Relaxed structures from a DFT study of B at the Σ3 (111)[1-10] symmetric tilt grain boundary in bcc Mo

They can include metastable forms and reference structures, such as a clean host or a free molecule. Learned potentials proposed many of the starting structures, and made any amorphous part.

A periodic cell (120 Mo atoms), relaxed in r2SCAN with the first 20 atoms held:
120
Lattice="8.9117 0 0 4.4559 7.7178 0 0 0 27.8113" pbc="T T T"
Mo 3.343 1.931 0.007
Mo 7.799 1.931 0.007
Mo 5.571 5.79 0.007
Mo 10.027 5.79 0.007
Mo 1.059 0.777 1.217
Mo 5.514 0.777 1.217
Mo 3.287 4.636 1.217
Mo 7.742 4.636 1.217
Mo 5.517 3.34 1.918
Mo 9.973 3.34 1.918
Mo 7.745 7.199 1.918
Mo 12.201 7.199 1.918
Mo 5.622 3.091 25.906
Mo 10.078 3.091 25.906
Mo 7.85 6.95 25.906
Mo 12.306 6.95 25.906
Mo 1.17 0.511 26.603
Mo 5.626 0.511 26.603
Mo 3.398 4.37 26.603
Mo 7.854 4.37 26.603
Mo 3.286 2.057 2.858
Mo 7.745 2.057 2.857
Mo 5.516 5.916 2.864
Mo 9.972 5.914 2.857
Mo 1.066 0.757 3.788
Mo 5.522 0.757 3.785
Mo 3.294 4.617 3.788
Mo 7.75 4.616 3.788
Mo 5.521 3.327 4.68
Mo 9.976 3.332 4.68
Mo 7.753 7.193 4.681
Mo 12.2 7.193 4.681
Mo 3.294 2.037 5.585
Mo 7.75 2.038 5.585
Mo 5.522 5.896 5.579
Mo 9.978 5.897 5.583
Mo 1.069 0.743 6.498
Mo 5.524 0.748 6.517
Mo 3.299 4.606 6.499
Mo 7.75 4.606 6.499
Mo 5.527 3.318 7.404
Mo 9.983 3.314 7.412
Mo 7.752 7.169 7.404
Mo 12.214 7.17 7.403
Mo 3.295 2.026 8.328
Mo 7.764 2.026 8.328
Mo 5.529 5.884 8.331
Mo 9.985 5.874 8.327
Mo 1.076 0.732 9.226
Mo 5.53 0.73 9.229
Mo 3.3 4.583 9.226
Mo 7.763 4.583 9.226
Mo 5.535 3.267 10.104
Mo 9.989 3.296 10.112
Mo 7.791 7.167 10.105
Mo 12.187 7.169 10.104
Mo 5.538 5.856 11.024
Mo 3.316 1.996 11.067
Mo 7.759 1.997 11.065
Mo 9.993 5.865 11.065
Mo 1.087 0.72 11.96
Mo 3.305 4.552 11.966
Mo 7.775 4.556 11.968
Mo 5.544 3.333 12.647
Mo 7.704 7.089 12.634
Mo 12.303 7.085 12.625
Mo 9.996 3.277 12.707
Mo 5.561 0.656 13.073
Mo 3.347 1.918 13.921
Mo 7.798 1.92 13.918
Mo 5.569 5.778 13.917
Mo 10.027 5.771 13.916
Mo 5.599 3.148 15.105
Mo 7.833 7.004 15.089
Mo 12.269 7.008 15.081
Mo 10.057 3.132 15.153
Mo 1.144 0.557 15.855
Mo 5.596 0.578 15.857
Mo 3.378 4.431 15.854
Mo 7.821 4.431 15.853
Mo 3.376 1.847 16.781
Mo 7.83 1.847 16.778
Mo 5.601 5.71 16.76
Mo 10.058 5.706 16.773
Mo 5.605 3.129 17.703
Mo 10.06 3.131 17.719
Mo 7.837 6.992 17.698
Mo 12.283 6.992 17.696
Mo 1.152 0.548 18.59
Mo 5.608 0.549 18.612
Mo 3.38 4.411 18.59
Mo 7.836 4.41 18.59
Mo 3.382 1.834 19.504
Mo 7.838 1.834 19.504
Mo 5.61 5.694 19.498
Mo 10.066 5.692 19.502
Mo 5.612 3.118 20.416
Mo 10.068 3.113 20.418
Mo 7.837 6.97 20.415
Mo 12.299 6.971 20.414
Mo 1.158 0.534 21.325
Mo 5.615 0.535 21.322
Mo 3.387 4.395 21.325
Mo 7.842 4.395 21.324
Mo 3.39 1.812 22.243
Mo 7.845 1.813 22.243
Mo 5.617 5.673 22.242
Mo 10.073 5.673 22.243
Mo 5.62 3.096 23.149
Mo 10.075 3.096 23.148
Mo 7.848 6.955 23.149
Mo 12.303 6.955 23.149
Mo 1.163 0.528 24.033
Mo 5.619 0.527 24.037
Mo 3.391 4.386 24.033
Mo 7.847 4.386 24.033
Mo 3.395 1.8 24.967
Mo 7.853 1.8 24.967
Mo 5.624 5.659 24.967
Mo 10.08 5.658 24.967

A periodic cell (1 B and 119 Mo atoms), relaxed in r2SCAN with the first 20 atoms held:
120
Lattice="8.9117 0 0 4.4559 7.7178 0 0 0 27.8113" pbc="T T T"
Mo 3.343 1.931 0.007
Mo 7.799 1.931 0.007
Mo 5.571 5.79 0.007
Mo 10.027 5.79 0.007
Mo 1.059 0.777 1.217
Mo 5.514 0.777 1.217
Mo 3.287 4.636 1.217
Mo 7.742 4.636 1.217
Mo 5.517 3.34 1.918
Mo 9.973 3.34 1.918
Mo 7.745 7.199 1.918
Mo 12.201 7.199 1.918
Mo 5.622 3.091 25.906
Mo 10.078 3.091 25.906
Mo 7.85 6.95 25.906
Mo 12.306 6.95 25.906
Mo 1.17 0.511 26.603
Mo 5.626 0.511 26.603
Mo 3.398 4.37 26.603
Mo 7.854 4.37 26.603
Mo 3.286 2.068 2.872
Mo 7.741 2.068 2.872
Mo 5.513 5.929 2.871
Mo 9.97 5.927 2.872
Mo 1.062 0.779 3.805
Mo 5.517 0.779 3.804
Mo 3.29 4.638 3.802
Mo 7.746 4.639 3.802
Mo 5.514 3.362 4.702
Mo 9.97 3.362 4.704
Mo 7.742 7.218 4.702
Mo 12.2 7.219 4.703
Mo 3.288 2.077 5.61
Mo 7.742 2.077 5.609
Mo 5.514 5.931 5.612
Mo 9.971 5.934 5.611
Mo 1.06 0.794 6.536
Mo 5.516 0.793 6.533
Mo 3.287 4.649 6.538
Mo 7.745 4.649 6.537
Mo 9.972 3.367 7.447
Mo 7.744 7.23 7.446
Mo 12.201 7.231 7.447
Mo 5.517 3.365 7.455
Mo 3.295 2.088 8.38
Mo 7.739 2.088 8.38
Mo 5.516 5.939 8.373
Mo 9.972 5.946 8.371
Mo 1.062 0.804 9.286
Mo 5.515 0.812 9.279
Mo 3.295 4.659 9.278
Mo 7.737 4.66 9.277
Mo 5.518 3.385 10.224
Mo 9.976 3.375 10.174
Mo 7.741 7.219 10.159
Mo 12.207 7.217 10.162
Mo 3.322 2.129 11.131
Mo 7.715 2.124 11.12
Mo 5.517 5.917 11.124
Mo 9.975 5.945 11.094
Mo 1.065 0.806 12.02
Mo 5.52 0.812 12.016
Mo 3.32 4.644 12.121
Mo 7.727 4.649 12.102
Mo 9.961 3.352 12.735
Mo 7.755 7.276 12.72
Mo 12.193 7.282 12.72
Mo 5.541 3.352 13.11
Mo 3.41 1.947 13.948
Mo 7.7 1.956 13.943
Mo 10.023 5.775 13.932
Mo 5.561 5.91 13.864
Mo 10.075 3.084 15.137
Mo 7.857 6.88 15.112
Mo 12.278 6.881 15.111
B 5.578 2.764 15.345
Mo 7.696 4.267 15.63
Mo 3.53 4.278 15.663
Mo 1.157 0.506 15.751
Mo 5.617 0.477 15.761
Mo 3.454 1.778 16.685
Mo 7.787 1.78 16.683
Mo 5.618 5.6 16.693
Mo 10.073 5.608 16.753
Mo 5.621 3.055 17.642
Mo 10.072 3.069 17.649
Mo 7.837 6.899 17.647
Mo 12.309 6.901 17.649
Mo 1.165 0.491 18.514
Mo 3.399 4.334 18.546
Mo 7.844 4.334 18.547
Mo 5.622 0.472 18.554
Mo 3.395 1.768 19.441
Mo 7.848 1.768 19.443
Mo 5.621 5.626 19.445
Mo 10.077 5.628 19.447
Mo 5.621 3.057 20.387
Mo 10.079 3.058 20.375
Mo 7.845 6.921 20.371
Mo 12.31 6.92 20.371
Mo 1.167 0.489 21.28
Mo 5.623 0.491 21.285
Mo 3.396 4.346 21.281
Mo 7.85 4.347 21.281
Mo 3.397 1.777 22.208
Mo 7.851 1.778 22.207
Mo 5.624 5.636 22.209
Mo 10.08 5.637 22.207
Mo 5.625 3.067 23.118
Mo 10.08 3.068 23.112
Mo 7.852 6.925 23.112
Mo 12.309 6.925 23.112
Mo 1.166 0.507 24.018
Mo 5.623 0.506 24.02
Mo 3.395 4.365 24.021
Mo 7.851 4.365 24.022
Mo 3.397 1.786 24.948
Mo 7.855 1.786 24.948
Mo 5.627 5.648 24.948
Mo 10.082 5.646 24.948

A periodic cell (1 B and 120 Mo atoms), relaxed in r2SCAN with the first 20 atoms held:
121
Lattice="8.9117 0 0 4.4559 7.7178 0 0 0 27.8113" pbc="T T T"
Mo 3.343 1.931 0.007
Mo 7.799 1.931 0.007
Mo 5.571 5.79 0.007
Mo 10.027 5.79 0.007
Mo 1.059 0.777 1.217
Mo 5.514 0.777 1.217
Mo 3.287 4.636 1.217
Mo 7.742 4.636 1.217
Mo 5.517 3.34 1.918
Mo 9.973 3.34 1.918
Mo 7.745 7.199 1.918
Mo 12.201 7.199 1.918
Mo 5.622 3.091 25.906
Mo 10.078 3.091 25.906
Mo 7.85 6.95 25.906
Mo 12.306 6.95 25.906
Mo 1.17 0.511 26.603
Mo 5.626 0.511 26.603
Mo 3.398 4.37 26.603
Mo 7.854 4.37 26.603
Mo 3.288 2.06 2.85
Mo 7.742 2.06 2.849
Mo 5.515 5.918 2.849
Mo 9.971 5.918 2.848
Mo 1.065 0.763 3.781
Mo 5.52 0.763 3.782
Mo 3.292 4.621 3.782
Mo 7.748 4.622 3.782
Mo 5.519 3.339 4.667
Mo 9.974 3.341 4.664
Mo 7.748 7.198 4.665
Mo 12.201 7.198 4.664
Mo 3.293 2.048 5.567
Mo 7.746 2.048 5.567
Mo 5.52 5.905 5.566
Mo 9.976 5.907 5.565
Mo 1.066 0.759 6.479
Mo 5.522 0.758 6.487
Mo 3.293 4.618 6.486
Mo 7.75 4.618 6.487
Mo 5.524 3.329 7.396
Mo 9.979 3.337 7.388
Mo 7.757 7.185 7.389
Mo 12.202 7.184 7.389
Mo 3.299 2.043 8.302
Mo 7.751 2.043 8.302
Mo 5.524 5.897 8.3
Mo 9.98 5.901 8.312
Mo 1.069 0.753 9.148
Mo 5.526 0.747 9.218
Mo 3.293 4.609 9.216
Mo 7.758 4.609 9.216
Mo 5.53 3.312 10.106
Mo 9.984 3.328 10.092
Mo 7.767 7.168 10.092
Mo 12.202 7.168 10.092
Mo 3.32 2.04 11.016
Mo 7.738 2.04 11.023
Mo 5.529 5.864 11.002
Mo 9.985 5.889 11.072
Mo 1.076 0.735 11.787
Mo 5.535 0.737 12
Mo 3.306 4.588 11.979
Mo 7.76 4.586 11.987
Mo 5.528 3.311 12.69
Mo 9.992 3.291 12.695
Mo 7.741 7.168 12.68
Mo 12.238 7.164 12.684
B 1.078 0.655 13.911
Mo 3.289 1.896 13.916
Mo 7.846 1.901 13.935
Mo 5.572 5.849 13.885
Mo 10.029 5.786 13.913
Mo 5.611 3.116 15.132
Mo 10.061 3.103 15.145
Mo 7.835 6.991 15.129
Mo 12.304 7.001 15.136
Mo 5.609 0.556 15.846
Mo 3.388 4.412 15.824
Mo 7.833 4.412 15.834
Mo 1.157 0.549 16.033
Mo 3.405 1.84 16.809
Mo 7.821 1.842 16.82
Mo 5.614 5.668 16.797
Mo 10.073 5.687 16.753
Mo 5.613 3.119 17.717
Mo 10.071 3.128 17.731
Mo 7.854 6.968 17.731
Mo 12.289 6.968 17.731
Mo 5.617 0.532 18.609
Mo 3.389 4.397 18.605
Mo 7.847 4.399 18.606
Mo 1.163 0.533 18.675
Mo 3.393 1.823 19.521
Mo 7.844 1.823 19.522
Mo 5.619 5.678 19.519
Mo 10.075 5.679 19.51
Mo 5.619 3.103 20.427
Mo 10.075 3.11 20.434
Mo 7.854 6.958 20.434
Mo 12.297 6.959 20.434
Mo 1.165 0.526 21.343
Mo 5.621 0.525 21.336
Mo 3.393 4.385 21.335
Mo 7.849 4.386 21.336
Mo 3.396 1.807 22.255
Mo 7.849 1.806 22.256
Mo 5.622 5.663 22.255
Mo 10.079 5.665 22.256
Mo 5.623 3.09 23.156
Mo 10.08 3.092 23.158
Mo 7.853 6.948 23.159
Mo 12.306 6.948 23.159
Mo 1.166 0.523 24.042
Mo 5.622 0.523 24.041
Mo 3.394 4.382 24.041
Mo 7.85 4.382 24.041
Mo 3.398 1.798 24.973
Mo 7.853 1.798 24.973
Mo 5.626 5.655 24.973
Mo 10.082 5.656 24.974

A slab (119 Mo atoms), relaxed in r2SCAN with the first 20 atoms held:
119
Lattice="8.9117 0 0 4.4559 7.7178 0 0 0 39.11" pbc="T T F"
Mo 5.629 3.098 18.113
Mo 10.085 3.098 18.113
Mo 7.857 6.957 18.113
Mo 12.313 6.957 18.113
Mo 1.177 0.522 18.783
Mo 5.633 0.522 18.783
Mo 3.405 4.381 18.783
Mo 7.861 4.381 18.783
Mo 3.335 1.945 20.019
Mo 7.791 1.945 20.019
Mo 5.563 5.804 20.019
Mo 10.019 5.804 20.019
Mo 1.04 0.786 21.205
Mo 5.496 0.786 21.205
Mo 3.268 4.644 21.205
Mo 7.724 4.644 21.205
Mo 5.498 3.351 21.928
Mo 9.954 3.351 21.928
Mo 7.726 7.21 21.928
Mo 12.182 7.21 21.928
Mo 3.407 1.812 6.502
Mo 7.863 1.812 6.502
Mo 5.635 5.671 6.502
Mo 10.091 5.671 6.502
Mo 5.635 3.102 7.222
Mo 10.091 3.102 7.222
Mo 7.864 6.961 7.222
Mo 12.319 6.961 7.222
Mo 1.18 0.528 7.932
Mo 5.636 0.528 7.931
Mo 3.408 4.387 7.931
Mo 7.863 4.387 7.931
Mo 3.408 1.815 8.953
Mo 7.863 1.815 8.953
Mo 5.636 5.674 8.953
Mo 10.091 5.674 8.953
Mo 5.635 3.1 9.841
Mo 10.091 3.1 9.841
Mo 7.863 6.959 9.841
Mo 12.319 6.959 9.841
Mo 1.179 0.528 10.788
Mo 5.635 0.528 10.789
Mo 3.407 4.387 10.788
Mo 7.863 4.387 10.788
Mo 3.407 1.814 11.69
Mo 7.863 1.814 11.69
Mo 5.635 5.673 11.69
Mo 10.091 5.673 11.69
Mo 5.635 3.096 12.614
Mo 10.091 3.096 12.614
Mo 7.863 6.955 12.614
Mo 12.319 6.955 12.614
Mo 1.18 0.522 13.509
Mo 5.635 0.522 13.509
Mo 3.407 4.382 13.509
Mo 7.864 4.381 13.509
Mo 3.408 1.806 14.42
Mo 7.863 1.806 14.42
Mo 5.636 5.665 14.42
Mo 10.091 5.665 14.42
Mo 5.636 3.093 15.319
Mo 10.092 3.093 15.32
Mo 7.864 6.952 15.32
Mo 12.32 6.952 15.32
Mo 1.177 0.527 16.22
Mo 5.632 0.527 16.221
Mo 3.405 4.386 16.221
Mo 7.86 4.386 16.221
Mo 3.408 1.803 17.153
Mo 7.863 1.803 17.152
Mo 5.635 5.662 17.153
Mo 10.091 5.662 17.152
Mo 3.264 2.073 22.866
Mo 7.723 2.073 22.866
Mo 5.494 5.935 22.867
Mo 9.95 5.932 22.87
Mo 1.041 0.781 23.799
Mo 5.497 0.779 23.795
Mo 3.268 4.641 23.795
Mo 7.727 4.641 23.795
Mo 5.494 3.359 24.674
Mo 9.949 3.356 24.684
Mo 7.719 7.219 24.684
Mo 12.18 7.219 24.684
Mo 3.277 2.076 25.585
Mo 7.711 2.076 25.586
Mo 5.494 5.917 25.586
Mo 9.95 5.929 25.586
Mo 1.039 0.783 26.504
Mo 5.495 0.784 26.497
Mo 3.267 4.642 26.497
Mo 7.722 4.642 26.497
Mo 5.495 3.357 27.446
Mo 9.951 3.358 27.399
Mo 7.723 7.215 27.399
Mo 12.178 7.215 27.399
Mo 3.28 2.079 28.336
Mo 7.709 2.079 28.337
Mo 5.494 5.914 28.336
Mo 9.95 5.93 28.333
Mo 1.039 0.784 29.229
Mo 5.495 0.773 29.262
Mo 3.257 4.647 29.261
Mo 7.732 4.647 29.261
Mo 9.95 3.326 30.155
Mo 7.697 7.229 30.154
Mo 12.204 7.23 30.154
Mo 5.495 3.356 30.29
Mo 3.286 2.078 31.066
Mo 7.704 2.078 31.066
Mo 5.495 5.91 31.067
Mo 9.951 5.93 31.076
Mo 5.495 0.722 31.835
Mo 3.213 4.671 31.832
Mo 7.776 4.671 31.833
Mo 1.039 0.785 31.869
Mo 9.951 3.303 32.607
Mo 7.68 7.236 32.605
Mo 12.222 7.236 32.605

A slab (1 B and 119 Mo atoms), relaxed in r2SCAN with the first 20 atoms held:
120
Lattice="8.9117 0 0 4.4559 7.7178 0 0 0 39.11" pbc="T T F"
Mo 5.629 3.098 18.113
Mo 10.085 3.098 18.113
Mo 7.857 6.957 18.113
Mo 12.313 6.957 18.113
Mo 1.177 0.522 18.783
Mo 5.633 0.522 18.783
Mo 3.405 4.381 18.783
Mo 7.861 4.381 18.783
Mo 3.335 1.945 20.019
Mo 7.791 1.945 20.019
Mo 5.563 5.804 20.019
Mo 10.019 5.804 20.019
Mo 1.04 0.786 21.205
Mo 5.496 0.786 21.205
Mo 3.268 4.644 21.205
Mo 7.724 4.644 21.205
Mo 5.498 3.351 21.928
Mo 9.954 3.351 21.928
Mo 7.726 7.21 21.928
Mo 12.182 7.21 21.928
Mo 3.405 1.798 6.502
Mo 7.86 1.798 6.502
Mo 5.632 5.657 6.502
Mo 10.088 5.657 6.502
Mo 5.633 3.089 7.222
Mo 10.088 3.089 7.222
Mo 7.861 6.948 7.222
Mo 12.317 6.948 7.222
Mo 1.177 0.515 7.932
Mo 5.633 0.515 7.932
Mo 3.405 4.374 7.932
Mo 7.861 4.374 7.932
Mo 3.405 1.803 8.953
Mo 7.861 1.803 8.953
Mo 5.633 5.662 8.953
Mo 10.089 5.662 8.953
Mo 5.633 3.089 9.841
Mo 10.089 3.089 9.841
Mo 7.861 6.948 9.841
Mo 12.317 6.948 9.841
Mo 1.177 0.518 10.788
Mo 5.633 0.518 10.789
Mo 3.405 4.377 10.789
Mo 7.861 4.377 10.789
Mo 3.405 1.805 11.691
Mo 7.861 1.805 11.691
Mo 5.633 5.664 11.691
Mo 10.089 5.664 11.691
Mo 5.634 3.089 12.614
Mo 10.09 3.089 12.614
Mo 7.862 6.947 12.615
Mo 12.318 6.947 12.615
Mo 1.178 0.516 13.511
Mo 5.634 0.516 13.51
Mo 3.406 4.375 13.51
Mo 7.862 4.375 13.51
Mo 3.407 1.801 14.419
Mo 7.862 1.801 14.419
Mo 5.634 5.659 14.42
Mo 10.09 5.659 14.419
Mo 5.635 3.089 15.32
Mo 10.091 3.089 15.32
Mo 7.863 6.948 15.32
Mo 12.319 6.948 15.32
Mo 1.176 0.524 16.219
Mo 5.631 0.524 16.22
Mo 3.403 4.383 16.22
Mo 7.86 4.383 16.22
Mo 3.407 1.801 17.154
Mo 7.863 1.801 17.154
Mo 5.635 5.661 17.154
Mo 10.091 5.66 17.153
Mo 3.264 2.072 22.858
Mo 7.724 2.072 22.858
Mo 5.494 5.935 22.859
Mo 9.95 5.932 22.864
Mo 1.042 0.781 23.799
Mo 5.498 0.779 23.799
Mo 3.268 4.641 23.798
Mo 7.727 4.641 23.798
Mo 5.494 3.357 24.668
Mo 9.95 3.355 24.682
Mo 7.72 7.219 24.682
Mo 12.18 7.219 24.682
Mo 3.268 2.072 25.586
Mo 7.72 2.072 25.586
Mo 5.494 5.928 25.586
Mo 9.95 5.929 25.589
Mo 1.039 0.782 26.494
Mo 5.495 0.779 26.491
Mo 3.263 4.644 26.489
Mo 7.727 4.644 26.489
Mo 5.495 3.356 27.388
Mo 9.951 3.357 27.414
Mo 7.724 7.215 27.413
Mo 12.178 7.215 27.413
Mo 3.252 2.062 28.316
Mo 7.737 2.062 28.316
Mo 5.495 5.944 28.316
Mo 9.951 5.929 28.345
Mo 1.039 0.782 29.295
Mo 5.495 0.772 29.266
Mo 3.258 4.646 29.264
Mo 7.732 4.646 29.263
Mo 5.495 3.355 29.957
Mo 9.951 3.349 30.175
Mo 7.717 7.216 30.174
Mo 12.185 7.216 30.174
Mo 9.951 5.926 31.13
Mo 3.31 2.09 31.16
Mo 7.682 2.09 31.16
Mo 5.496 5.874 31.165
Mo 1.04 0.783 31.903
Mo 5.495 0.848 31.892
Mo 3.324 4.604 31.889
Mo 7.667 4.604 31.889
B 5.496 3.358 32.073
Mo 9.952 3.362 32.603
Mo 7.734 7.203 32.599
Mo 12.169 7.203 32.599

A slab (1 B and 120 Mo atoms), relaxed in r2SCAN with the first 20 atoms held:
121
Lattice="8.9117 0 0 4.4559 7.7178 0 0 0 39.11" pbc="T T F"
Mo 5.629 3.098 18.113
Mo 10.085 3.098 18.113
Mo 7.857 6.957 18.113
Mo 12.313 6.957 18.113
Mo 1.177 0.522 18.783
Mo 5.633 0.522 18.783
Mo 3.405 4.381 18.783
Mo 7.861 4.381 18.783
Mo 3.335 1.945 20.019
Mo 7.791 1.945 20.019
Mo 5.563 5.804 20.019
Mo 10.019 5.804 20.019
Mo 1.04 0.786 21.205
Mo 5.496 0.786 21.205
Mo 3.268 4.644 21.205
Mo 7.724 4.644 21.205
Mo 5.498 3.351 21.928
Mo 9.954 3.351 21.928
Mo 7.726 7.21 21.928
Mo 12.182 7.21 21.928
Mo 3.404 1.797 6.501
Mo 7.86 1.797 6.501
Mo 5.632 5.656 6.501
Mo 10.088 5.656 6.501
Mo 5.633 3.088 7.222
Mo 10.088 3.088 7.222
Mo 7.86 6.947 7.222
Mo 12.316 6.947 7.222
Mo 1.177 0.514 7.931
Mo 5.633 0.514 7.932
Mo 3.405 4.373 7.931
Mo 7.86 4.373 7.931
Mo 3.405 1.802 8.953
Mo 7.861 1.802 8.953
Mo 5.633 5.661 8.953
Mo 10.089 5.661 8.953
Mo 5.633 3.088 9.84
Mo 10.089 3.088 9.841
Mo 7.861 6.947 9.84
Mo 12.317 6.947 9.84
Mo 1.177 0.517 10.788
Mo 5.633 0.517 10.788
Mo 3.405 4.376 10.788
Mo 7.861 4.376 10.788
Mo 3.405 1.804 11.69
Mo 7.861 1.804 11.69
Mo 5.633 5.663 11.69
Mo 10.089 5.663 11.69
Mo 5.634 3.088 12.614
Mo 10.089 3.088 12.614
Mo 7.862 6.947 12.614
Mo 12.317 6.947 12.614
Mo 1.178 0.515 13.509
Mo 5.634 0.515 13.51
Mo 3.406 4.374 13.509
Mo 7.862 4.374 13.509
Mo 3.406 1.8 14.42
Mo 7.862 1.8 14.42
Mo 5.634 5.659 14.42
Mo 10.09 5.659 14.42
Mo 5.635 3.089 15.32
Mo 10.091 3.089 15.32
Mo 7.863 6.947 15.32
Mo 12.319 6.947 15.32
Mo 1.176 0.524 16.221
Mo 5.631 0.523 16.22
Mo 3.404 4.383 16.22
Mo 7.859 4.383 16.22
Mo 3.407 1.802 17.153
Mo 7.862 1.801 17.153
Mo 5.635 5.66 17.153
Mo 10.091 5.661 17.153
Mo 3.267 2.073 22.867
Mo 7.721 2.073 22.867
Mo 5.494 5.932 22.865
Mo 9.95 5.933 22.866
Mo 1.042 0.783 23.795
Mo 5.498 0.781 23.797
Mo 3.269 4.639 23.794
Mo 7.727 4.639 23.795
Mo 5.494 3.358 24.688
Mo 9.95 3.36 24.685
Mo 7.722 7.217 24.687
Mo 12.177 7.217 24.687
Mo 3.267 2.068 25.584
Mo 7.721 2.068 25.584
Mo 5.494 5.928 25.576
Mo 9.95 5.93 25.584
Mo 1.039 0.792 26.5
Mo 5.495 0.783 26.502
Mo 3.26 4.638 26.501
Mo 7.73 4.638 26.501
Mo 5.495 3.348 27.409
Mo 9.951 3.354 27.41
Mo 7.726 7.218 27.41
Mo 12.176 7.218 27.41
Mo 3.266 2.068 28.343
Mo 7.723 2.069 28.343
Mo 5.495 5.93 28.284
Mo 9.95 5.935 28.34
Mo 1.039 0.8 29.244
Mo 3.244 4.629 29.239
Mo 7.745 4.629 29.239
Mo 5.495 0.778 29.282
Mo 5.495 3.345 30.158
Mo 9.951 3.361 30.201
Mo 7.72 7.218 30.16
Mo 12.181 7.217 30.16
Mo 5.495 5.917 30.903
Mo 3.279 2.064 31.175
Mo 7.711 2.064 31.175
Mo 9.951 5.93 31.173
Mo 1.039 0.776 31.928
Mo 5.495 0.784 31.924
Mo 3.291 4.655 31.914
Mo 7.699 4.655 31.914
Mo 5.495 3.425 32.636
Mo 9.951 3.374 32.664
Mo 7.627 7.154 32.67
Mo 12.275 7.154 32.67
B 5.495 6.186 32.993

A slab (1 B and 120 Mo atoms), relaxed in r2SCAN with the first 20 atoms held:
121
Lattice="8.9117 0 0 4.4559 7.7178 0 0 0 39.11" pbc="T T F"
Mo 5.629 3.098 18.113
Mo 10.085 3.098 18.113
Mo 7.857 6.957 18.113
Mo 12.313 6.957 18.113
Mo 1.177 0.522 18.783
Mo 5.633 0.522 18.783
Mo 3.405 4.381 18.783
Mo 7.861 4.381 18.783
Mo 3.335 1.945 20.019
Mo 7.791 1.945 20.019
Mo 5.563 5.804 20.019
Mo 10.019 5.804 20.019
Mo 1.04 0.786 21.205
Mo 5.496 0.786 21.205
Mo 3.268 4.644 21.205
Mo 7.724 4.644 21.205
Mo 5.498 3.351 21.928
Mo 9.954 3.351 21.928
Mo 7.726 7.21 21.928
Mo 12.182 7.21 21.928
Mo 3.405 4.248 5.712
Mo 5.537 5.608 6.428
Mo 10.184 5.608 6.428
Mo 7.86 1.794 6.45
B 3.405 2.303 6.863
Mo 5.613 3.06 7.198
Mo 10.108 3.06 7.198
Mo 7.861 6.914 7.222
Mo 12.317 6.996 7.18
Mo 1.243 0.526 7.961
Mo 5.567 0.526 7.961
Mo 7.861 4.411 7.976
Mo 3.405 4.379 8.13
Mo 7.861 1.802 8.917
Mo 5.614 5.658 8.937
Mo 10.108 5.658 8.937
Mo 3.405 1.807 9
Mo 7.861 6.927 9.824
Mo 12.317 6.973 9.836
Mo 5.65 3.086 9.86
Mo 10.072 3.086 9.86
Mo 1.175 0.511 10.774
Mo 5.636 0.511 10.774
Mo 3.405 4.371 10.844
Mo 7.861 4.374 10.767
Mo 3.405 1.795 11.698
Mo 7.861 1.801 11.699
Mo 5.634 5.665 11.693
Mo 10.088 5.665 11.693
Mo 5.646 3.08 12.613
Mo 10.077 3.079 12.613
Mo 7.862 6.946 12.608
Mo 12.317 6.959 12.607
Mo 1.183 0.515 13.511
Mo 5.629 0.515 13.511
Mo 3.406 4.369 13.508
Mo 7.862 4.373 13.508
Mo 3.406 1.801 14.428
Mo 7.862 1.797 14.426
Mo 5.633 5.657 14.418
Mo 10.092 5.657 14.418
Mo 5.636 3.087 15.325
Mo 10.09 3.088 15.325
Mo 7.863 6.943 15.323
Mo 12.319 6.946 15.324
Mo 1.176 0.521 16.222
Mo 5.631 0.52 16.222
Mo 3.404 4.384 16.227
Mo 7.86 4.383 16.22
Mo 3.407 1.8 17.152
Mo 7.863 1.8 17.154
Mo 5.635 5.66 17.154
Mo 10.091 5.66 17.154
Mo 3.266 2.073 22.867
Mo 7.722 2.073 22.867
Mo 5.494 5.932 22.866
Mo 9.95 5.932 22.866
Mo 1.042 0.782 23.799
Mo 5.498 0.782 23.799
Mo 3.27 4.64 23.799
Mo 7.725 4.641 23.8
Mo 5.494 3.359 24.684
Mo 9.95 3.359 24.684
Mo 7.722 7.217 24.684
Mo 12.178 7.217 24.684
Mo 3.266 2.07 25.587
Mo 7.722 2.07 25.587
Mo 5.494 5.929 25.587
Mo 9.95 5.929 25.587
Mo 1.039 0.783 26.494
Mo 5.495 0.782 26.494
Mo 3.267 4.641 26.494
Mo 7.723 4.641 26.494
Mo 5.495 3.357 27.411
Mo 9.951 3.357 27.411
Mo 7.723 7.216 27.411
Mo 12.179 7.216 27.411
Mo 3.267 2.071 28.325
Mo 7.722 2.071 28.325
Mo 5.495 5.93 28.325
Mo 9.95 5.93 28.325
Mo 1.039 0.782 29.259
Mo 5.495 0.782 29.259
Mo 3.267 4.64 29.259
Mo 7.723 4.641 29.259
Mo 5.495 3.355 30.153
Mo 9.951 3.355 30.153
Mo 7.723 7.214 30.153
Mo 12.179 7.213 30.153
Mo 3.267 2.066 31.158
Mo 7.723 2.065 31.158
Mo 5.495 5.924 31.158
Mo 9.951 5.924 31.158
Mo 1.039 0.781 31.882
Mo 5.495 0.781 31.882
Mo 3.267 4.64 31.882
Mo 7.723 4.64 31.882
Mo 5.495 3.348 32.606
Mo 9.951 3.348 32.606
Mo 7.723 7.207 32.606
Mo 12.179 7.207 32.606
